Relaxed structures from a DFT study of B on C's site in TaC (Fm-3m)

They can include metastable forms and reference structures, such as a clean host or a free molecule. Learned potentials proposed many of the starting structures, and made any amorphous part.

A periodic cell (BC63Ta64), relaxed in PBEsol:
128
Lattice="0 8.8778 8.8778 8.8778 0 8.8778 8.8778 8.8778 0" pbc="T T T"
B 2.219 2.219 2.218
C 4.441 4.441 2.218
C 6.658 6.657 2.218
C 8.874 8.874 2.218
C 4.441 2.219 4.441
C 2.219 4.441 4.441
Ta 4.439 4.441 4.438
C 6.658 4.438 4.438
Ta 8.878 4.438 4.439
C 4.439 6.657 4.438
Ta 6.659 6.656 4.438
C 8.877 6.658 4.438
Ta 4.44 8.875 4.439
C 6.658 8.877 4.438
Ta 8.875 8.875 4.439
C 11.097 8.874 4.441
C 8.874 11.096 4.441
Ta 8.877 13.317 4.44
Ta 11.096 11.097 4.453
C 6.658 2.219 6.657
C 4.439 4.438 6.657
Ta 6.659 4.44 6.658
C 8.878 4.438 6.657
C 2.219 6.657 6.657
Ta 4.439 6.657 6.658
C 6.658 6.658 6.657
Ta 8.876 6.657 6.657
C 11.097 6.657 6.657
C 4.439 8.876 6.657
Ta 6.658 8.876 6.657
C 8.877 8.877 6.657
Ta 11.098 8.879 6.66
C 13.316 8.877 6.657
C 6.658 11.096 6.657
Ta 8.879 11.097 6.66
C 11.097 11.096 6.664
Ta 13.315 11.096 6.66
Ta 6.658 13.316 6.657
C 8.877 13.317 6.657
Ta 11.096 13.314 6.66
C 8.874 2.218 8.874
Ta 4.441 4.438 8.876
C 6.658 4.438 8.876
Ta 8.874 4.44 8.874
C 11.096 4.441 8.874
C 4.439 6.658 8.876
Ta 6.658 6.658 8.876
C 8.878 6.657 8.876
Ta 11.098 6.66 8.877
C 13.317 6.657 8.876
Ta 15.535 6.658 8.876
C 2.219 8.874 8.874
Ta 4.439 8.876 8.875
C 6.658 8.876 8.876
Ta 8.878 8.876 8.876
C 11.097 8.878 8.877
Ta 13.316 8.876 8.875
C 15.536 8.877 8.876
C 4.442 11.096 8.874
Ta 6.661 11.095 8.878
C 8.878 11.096 8.878
Ta 11.097 11.097 8.881
C 13.315 11.096 8.877
Ta 15.533 11.096 8.878
Ta 4.441 13.317 8.876
C 6.658 13.316 8.876
Ta 8.876 13.317 8.875
C 11.097 13.315 8.877
C 8.877 15.535 8.876
Ta 11.097 15.532 8.878
Ta 8.877 17.752 8.876
C 8.874 4.441 11.096
Ta 11.097 4.454 11.096
C 6.658 6.658 11.096
Ta 8.879 6.661 11.096
C 11.096 6.665 11.096
Ta 13.314 6.66 11.096
C 4.441 8.874 11.096
Ta 6.661 8.879 11.096
C 8.879 8.878 11.096
Ta 11.097 8.881 11.096
C 13.316 8.878 11.096
Ta 15.533 8.878 11.096
Ta 4.454 11.096 11.096
C 6.665 11.097 11.096
Ta 8.882 11.096 11.096
C 11.097 11.096 11.096
Ta 13.313 11.096 11.096
C 15.529 11.096 11.096
Ta 17.74 11.097 11.096
Ta 6.661 13.314 11.096
C 8.879 13.314 11.096
Ta 11.097 13.311 11.096
C 13.315 13.315 11.096
Ta 15.532 13.314 11.096
Ta 8.88 15.532 11.096
C 11.097 15.528 11.096
Ta 13.315 15.532 11.096
Ta 11.096 17.739 11.096
Ta 6.658 6.658 13.316
C 8.877 6.657 13.316
Ta 11.097 6.661 13.314
Ta 4.441 8.876 13.318
C 6.658 8.877 13.316
Ta 8.875 8.877 13.316
C 11.097 8.878 13.314
Ta 6.66 11.096 13.314
C 8.879 11.096 13.314
Ta 11.098 11.095 13.311
C 13.315 11.096 13.315
Ta 15.532 11.098 13.314
C 11.097 13.315 13.315
Ta 13.316 13.316 13.316
C 15.536 13.317 13.316
Ta 11.096 15.533 13.315
C 13.316 15.536 13.316
Ta 8.877 6.658 15.535
C 8.877 8.876 15.535
Ta 11.097 8.878 15.532
Ta 8.879 11.096 15.532
C 11.097 11.096 15.528
Ta 13.314 11.096 15.532
Ta 11.097 13.314 15.532
C 13.317 13.316 15.535
Ta 13.317 15.536 15.535
C 15.536 15.535 15.535
Ta 15.535 17.754 15.535
Ta 11.097 11.096 17.739
